Relaxed surfaces of W13Nb2Bi2Rb (P4/nmm)

Miller indices refer to the conventional cell with roughly a = 4.5 Å, c = 36.9 Å. A slab's termination, or an adsorbate's site, needn't be the most stable one. Unless it was free, the lattice is the bulk crystal's, which may come from another functional.

A (001) slab (4 Bi, 4 Nb, 2 Rb and 26 W atoms), relaxed in r2SCAN+rVV10:
36
Lattice="4.5016 0 0 0 4.5016 0 0 0 48.4343" pbc="T T F"
Rb 1.125 1.125 7.95
Bi 3.376 1.125 11.067
Bi 1.125 3.376 11.067
Nb 1.125 1.125 13.182
Nb 3.376 3.376 13.191
W 3.376 1.125 14.798
W 1.125 3.376 14.798
W 1.125 1.125 16.346
W 3.376 3.376 16.345
W 3.376 1.125 17.931
W 1.125 3.376 17.931
W 1.125 1.125 19.49
W 3.376 3.376 19.49
W 3.376 1.125 21.072
W 1.125 3.376 21.072
W 1.125 1.125 22.642
W 3.376 3.376 22.642
W 3.376 1.125 24.217
W 1.125 3.376 24.217
W 1.125 1.125 25.792
W 3.376 3.376 25.792
W 3.376 1.125 27.362
W 1.125 3.376 27.362
W 1.125 1.125 28.945
W 3.376 3.376 28.944
W 3.376 1.125 30.504
W 1.125 3.376 30.504
W 1.125 1.125 32.089
W 3.376 3.376 32.089
W 3.376 1.125 33.637
W 1.125 3.376 33.637
Nb 1.125 1.125 35.244
Nb 3.376 3.376 35.252
Bi 3.376 1.125 37.367
Bi 1.125 3.376 37.367
Rb 3.376 3.376 40.484

A (101) slab (12 Bi, 12 Nb, 6 Rb and 78 W atoms), relaxed in r2SCAN+rVV10 with the first 50 atoms held:
108
Lattice="4.5016 0 0 0 36.9776 0 0 0 30.2707" pbc="T T F"
W 1.125 2.162 12.167
W 3.376 3.733 12.36
Bi 3.376 22.697 12.418
W 1.125 5.281 12.55
W 3.376 6.854 12.743
Nb 1.125 24.799 12.676
W 1.125 8.391 12.931
W 3.376 26.394 12.872
Nb 3.376 9.986 13.127
W 1.125 27.932 13.06
W 3.376 29.504 13.253
Bi 1.125 12.088 13.385
W 1.125 31.053 13.443
W 3.376 32.623 13.636
W 1.125 34.181 13.827
W 3.376 35.745 14.018
W 1.125 0.331 14.21
Rb 3.376 19.324 14.272
W 3.376 1.888 14.401
W 1.125 3.458 14.594
Bi 1.125 22.423 14.652
W 3.376 5.007 14.784
Nb 3.376 24.522 14.91
W 1.125 6.579 14.977
W 1.125 26.12 15.106
W 3.376 8.117 15.165
W 3.376 27.658 15.294
Nb 1.125 9.715 15.361
W 1.125 29.23 15.487
Bi 3.376 11.814 15.619
W 3.376 30.779 15.677
W 1.125 32.349 15.87
Rb 1.125 14.913 15.999
W 3.376 33.907 16.061
W 1.125 35.471 16.252
W 3.376 0.057 16.444
W 1.125 1.614 16.635
W 3.376 3.185 16.828
Bi 3.376 22.149 16.886
W 1.125 4.733 17.018
Nb 1.125 24.251 17.144
W 3.376 6.306 17.211
W 3.376 25.846 17.34
W 1.125 7.843 17.399
W 1.125 27.384 17.528
Nb 3.376 9.438 17.595
W 3.376 28.956 17.721
Bi 1.125 11.54 17.853
W 1.125 30.505 17.911
W 3.376 32.075 18.104
Bi 3.376 24.705 6.869
Rb 3.376 21.223 8.042
Nb 1.125 25.756 8.161
W 3.376 27.221 8.427
W 1.125 28.64 8.731
W 3.376 30.185 8.89
W 1.125 31.69 9.098
W 3.376 33.222 9.268
W 1.125 34.755 9.472
W 3.376 36.304 9.656
W 1.125 0.877 9.848
Bi 1.125 23.272 9.883
W 3.376 2.426 10.022
Bi 3.376 11.447 10.017
W 1.125 3.972 10.225
Nb 3.376 25.139 10.278
W 3.376 5.505 10.391
W 1.125 7.067 10.619
Rb 1.125 14.33 10.592
W 1.125 26.738 10.63
W 3.376 8.546 10.712
W 3.376 28.283 10.856
Nb 1.125 10.066 10.963
W 1.125 29.836 11.059
W 3.376 31.377 11.236
W 1.125 32.934 11.423
W 3.376 34.482 11.611
W 1.125 36.035 11.802
W 3.376 0.614 11.987
W 1.125 33.623 18.283
W 3.376 35.18 18.468
W 1.125 36.733 18.66
W 3.376 1.303 18.848
W 1.125 2.86 19.035
W 3.376 4.401 19.212
Nb 3.376 24.172 19.308
W 1.125 5.954 19.415
W 3.376 7.499 19.641
W 1.125 25.692 19.559
Rb 3.376 19.907 19.679
W 3.376 27.17 19.652
W 1.125 28.733 19.88
Nb 1.125 9.098 19.993
W 3.376 30.266 20.046
W 1.125 31.811 20.249
Bi 1.125 22.79 20.254
Bi 3.376 10.966 20.387
W 3.376 33.361 20.423
W 1.125 34.911 20.615
W 3.376 36.46 20.798
W 1.125 1.015 21.003
W 3.376 2.548 21.173
W 1.125 4.052 21.381
W 3.376 5.598 21.54
W 1.125 7.016 21.844
Nb 3.376 8.482 22.109
Rb 1.125 13.015 22.228
Bi 1.125 9.532 23.402

A (101) slab (20 Bi, 20 Nb, 10 Rb and 130 W atoms), relaxed in r2SCAN+rVV10 with the first 50 atoms held:
180
Lattice="4.5016 0 0 0 36.9776 0 0 0 39.2069" pbc="T T F"
W 1.125 1.614 16.635
W 3.376 3.185 16.828
Bi 3.376 22.149 16.886
W 1.125 4.733 17.018
Nb 1.125 24.251 17.144
W 3.376 6.306 17.211
W 3.376 25.846 17.34
W 1.125 7.843 17.399
W 1.125 27.384 17.528
Nb 3.376 9.438 17.595
W 3.376 28.956 17.721
Bi 1.125 11.54 17.853
W 1.125 30.505 17.911
W 3.376 32.075 18.104
W 1.125 33.633 18.295
W 3.376 35.197 18.486
Rb 3.376 18.776 18.74
W 1.125 36.76 18.678
W 3.376 1.34 18.869
W 1.125 2.91 19.062
Bi 1.125 21.875 19.12
W 3.376 4.459 19.252
W 1.125 6.031 19.445
Nb 3.376 23.974 19.378
W 3.376 7.569 19.633
W 1.125 25.572 19.574
Nb 1.125 9.167 19.829
W 3.376 27.11 19.762
W 1.125 28.682 19.955
Bi 3.376 11.266 20.087
W 3.376 30.231 20.145
W 1.125 31.801 20.338
Rb 1.125 14.365 20.467
W 3.376 33.359 20.529
W 1.125 34.923 20.72
W 3.376 36.486 20.912
W 1.125 1.066 21.103
W 3.376 2.637 21.296
Bi 3.376 21.601 21.354
W 1.125 4.185 21.486
Nb 1.125 23.703 21.612
W 3.376 5.758 21.679
W 3.376 25.298 21.808
W 1.125 7.295 21.867
W 1.125 26.836 21.996
Nb 3.376 8.89 22.063
W 3.376 28.408 22.189
Bi 1.125 10.992 22.321
W 1.125 29.957 22.379
W 3.376 31.527 22.572
Bi 3.376 25.073 6.535
Rb 3.376 21.577 7.501
Nb 1.125 25.97 7.94
W 3.376 27.395 8.32
W 1.125 28.779 8.704
W 3.376 30.293 8.91
W 1.125 31.771 9.137
W 3.376 33.278 9.308
Bi 3.376 11.075 9.502
Bi 1.125 23.434 9.537
W 1.125 34.779 9.515
W 3.376 36.299 9.681
W 1.125 0.838 9.884
Rb 1.125 13.971 9.921
W 3.376 2.353 10.044
Nb 3.376 25.298 10.027
W 1.125 3.862 10.249
W 3.376 5.359 10.398
W 1.125 26.838 10.512
W 1.125 6.884 10.586
W 3.376 8.324 10.567
Nb 1.125 9.795 10.595
W 3.376 28.357 10.831
W 1.125 29.887 11.09
W 3.376 31.412 11.289
W 1.125 32.955 11.481
W 3.376 34.486 11.671
W 1.125 36.025 11.855
W 3.376 0.586 12.041
Bi 3.376 22.964 12.041
W 1.125 2.121 12.224
W 3.376 3.669 12.413
Nb 1.125 24.885 12.422
W 1.125 5.199 12.602
W 3.376 6.75 12.743
W 1.125 8.305 12.84
Nb 3.376 9.915 12.765
Bi 1.125 11.847 12.796
W 3.376 26.407 12.775
W 1.125 27.955 13.048
W 3.376 29.514 13.285
W 1.125 31.075 13.501
W 3.376 32.635 13.699
Rb 3.376 19.612 13.836
W 1.125 34.189 13.894
W 3.376 35.745 14.08
W 1.125 0.32 14.265
W 3.376 1.876 14.447
Bi 1.125 22.578 14.472
W 1.125 3.438 14.633
W 3.376 5.003 14.813
Nb 3.376 24.543 14.838
W 1.125 6.572 14.984
W 3.376 8.139 15.126
W 1.125 26.092 15.053
Nb 1.125 9.71 15.212
W 3.376 27.644 15.28
Bi 3.376 11.653 15.362
Rb 1.125 14.666 15.385
W 1.125 29.21 15.49
W 3.376 30.774 15.7
W 1.125 32.343 15.899
W 3.376 33.909 16.092
W 1.125 35.469 16.282
W 3.376 0.054 16.47
W 1.125 33.088 22.737
W 3.376 34.65 22.925
W 1.125 36.21 23.115
W 3.376 0.799 23.308
W 1.125 2.368 23.507
W 3.376 3.931 23.717
Rb 3.376 18.475 23.822
Bi 1.125 21.489 23.845
W 1.125 5.497 23.927
Nb 3.376 23.431 23.995
W 1.125 25.003 24.081
W 3.376 7.05 24.154
W 3.376 26.57 24.223
Nb 1.125 8.599 24.369
W 1.125 28.138 24.394
W 3.376 29.704 24.574
Bi 3.376 10.563 24.734
W 1.125 31.265 24.76
W 3.376 32.821 24.942
W 1.125 34.375 25.127
W 3.376 35.93 25.313
Rb 1.125 13.53 25.371
W 1.125 0.506 25.508
W 3.376 2.066 25.705
W 1.125 3.627 25.921
W 3.376 5.186 26.159
W 1.125 6.734 26.431
Bi 3.376 21.295 26.411
Nb 1.125 23.227 26.442
W 3.376 24.837 26.367
W 1.125 26.392 26.464
W 3.376 27.942 26.605
Nb 3.376 8.257 26.785
W 1.125 29.473 26.793
W 3.376 31.02 26.983
Bi 1.125 10.178 27.166
W 1.125 32.555 27.166
W 3.376 34.094 27.351
W 1.125 35.633 27.536
W 3.376 0.186 27.726
W 1.125 1.729 27.918
W 3.376 3.254 28.117
W 1.125 4.784 28.376
Nb 3.376 23.347 28.612
W 1.125 24.817 28.64
W 3.376 26.258 28.621
W 3.376 6.303 28.695
W 1.125 27.782 28.809
W 3.376 29.279 28.958
Nb 1.125 7.844 29.18
W 1.125 30.789 29.163
Rb 3.376 19.171 29.286
W 3.376 32.303 29.323
W 1.125 33.82 29.526
Bi 3.376 9.707 29.67
Bi 1.125 22.066 29.705
W 3.376 35.34 29.692
W 1.125 36.841 29.899
W 3.376 1.371 30.07
W 1.125 2.848 30.297
W 3.376 4.362 30.503
W 1.125 5.747 30.887
Nb 3.376 7.171 31.267
Rb 1.125 11.565 31.705
Bi 1.125 8.068 32.672

A (102) slab (12 Bi, 12 Nb, 6 Rb and 78 W atoms), relaxed in r2SCAN+rVV10 with the first 72 atoms held:
108
Lattice="4.5016 0 0 0 37.7907 0 0 0 33.0932" pbc="T T F"
W 1.125 2.177 12.208
Bi 3.376 21.539 12.322
W 1.125 31.787 12.518
W 3.376 3.693 12.579
Nb 1.125 23.595 12.826
W 3.376 33.311 12.892
W 1.125 5.231 12.957
W 3.376 25.156 13.209
W 3.376 6.736 13.326
W 1.125 34.841 13.268
W 1.125 26.661 13.578
W 3.376 36.372 13.643
Nb 1.125 8.3 13.709
Rb 3.376 17.97 13.764
W 1.125 0.105 14.017
W 3.376 28.199 13.956
Bi 3.376 10.354 14.213
W 1.125 29.715 14.328
W 3.376 1.641 14.394
Bi 1.125 21.002 14.508
W 3.376 31.251 14.704
W 1.125 3.157 14.765
Rb 1.125 13.386 14.957
Nb 3.376 23.056 15.012
W 3.376 4.695 15.143
W 1.125 32.775 15.078
W 1.125 24.62 15.395
W 1.125 6.2 15.512
W 3.376 34.305 15.454
W 3.376 26.125 15.764
W 1.125 35.835 15.829
Nb 3.376 7.761 15.895
W 1.125 27.663 16.142
W 3.376 37.359 16.203
Bi 1.125 9.817 16.399
W 3.376 29.179 16.514
W 1.125 1.105 16.58
Bi 3.376 20.466 16.694
W 1.125 30.715 16.89
W 3.376 2.62 16.951
Nb 1.125 22.523 17.198
W 1.125 4.159 17.329
W 3.376 32.239 17.264
W 3.376 24.084 17.581
W 1.125 33.769 17.64
W 3.376 5.664 17.698
W 1.125 25.588 17.95
W 3.376 35.299 18.015
Nb 1.125 7.227 18.081
Rb 3.376 16.898 18.136
W 3.376 27.127 18.328
W 1.125 36.823 18.389
Bi 3.376 9.281 18.585
W 1.125 28.642 18.699
W 3.376 0.569 18.766
Bi 1.125 19.93 18.88
W 1.125 2.084 19.137
W 3.376 30.179 19.076
Rb 1.125 12.313 19.329
Nb 3.376 21.984 19.384
W 3.376 3.623 19.515
W 1.125 31.702 19.45
W 1.125 23.547 19.767
W 3.376 33.233 19.826
W 1.125 5.127 19.884
W 3.376 25.052 20.136
W 1.125 34.763 20.201
Nb 3.376 6.688 20.267
W 1.125 26.591 20.514
W 3.376 36.287 20.575
Bi 1.125 8.745 20.771
W 3.376 28.106 20.886
Bi 3.376 24.261 6.986
Rb 3.376 20.764 7.66
Nb 1.125 25.068 8.446
W 3.376 26.492 8.889
W 1.125 27.86 9.361
W 3.376 29.376 9.695
Bi 1.125 22.393 9.87
W 1.125 30.846 10.074
W 3.376 32.354 10.422
Nb 3.376 24.219 10.469
W 1.125 33.853 10.812
W 1.125 25.756 11.018
W 3.376 35.379 11.182
W 3.376 27.262 11.431
W 1.125 36.906 11.559
W 1.125 28.776 11.813
W 3.376 0.646 11.915
W 3.376 30.283 12.167
W 1.125 0.001 20.926
W 1.125 29.638 21.178
W 3.376 1.507 21.28
W 3.376 31.168 21.534
W 1.125 3.021 21.663
W 1.125 32.695 21.912
W 3.376 4.527 22.075
W 3.376 34.221 22.281
Nb 1.125 6.064 22.624
W 1.125 35.72 22.671
W 3.376 37.228 23.019
Bi 3.376 7.891 23.223
W 1.125 0.907 23.398
W 3.376 2.423 23.732
W 1.125 3.791 24.204
Nb 3.376 5.215 24.647
Rb 1.125 9.52 25.433
Bi 1.125 6.023 26.107
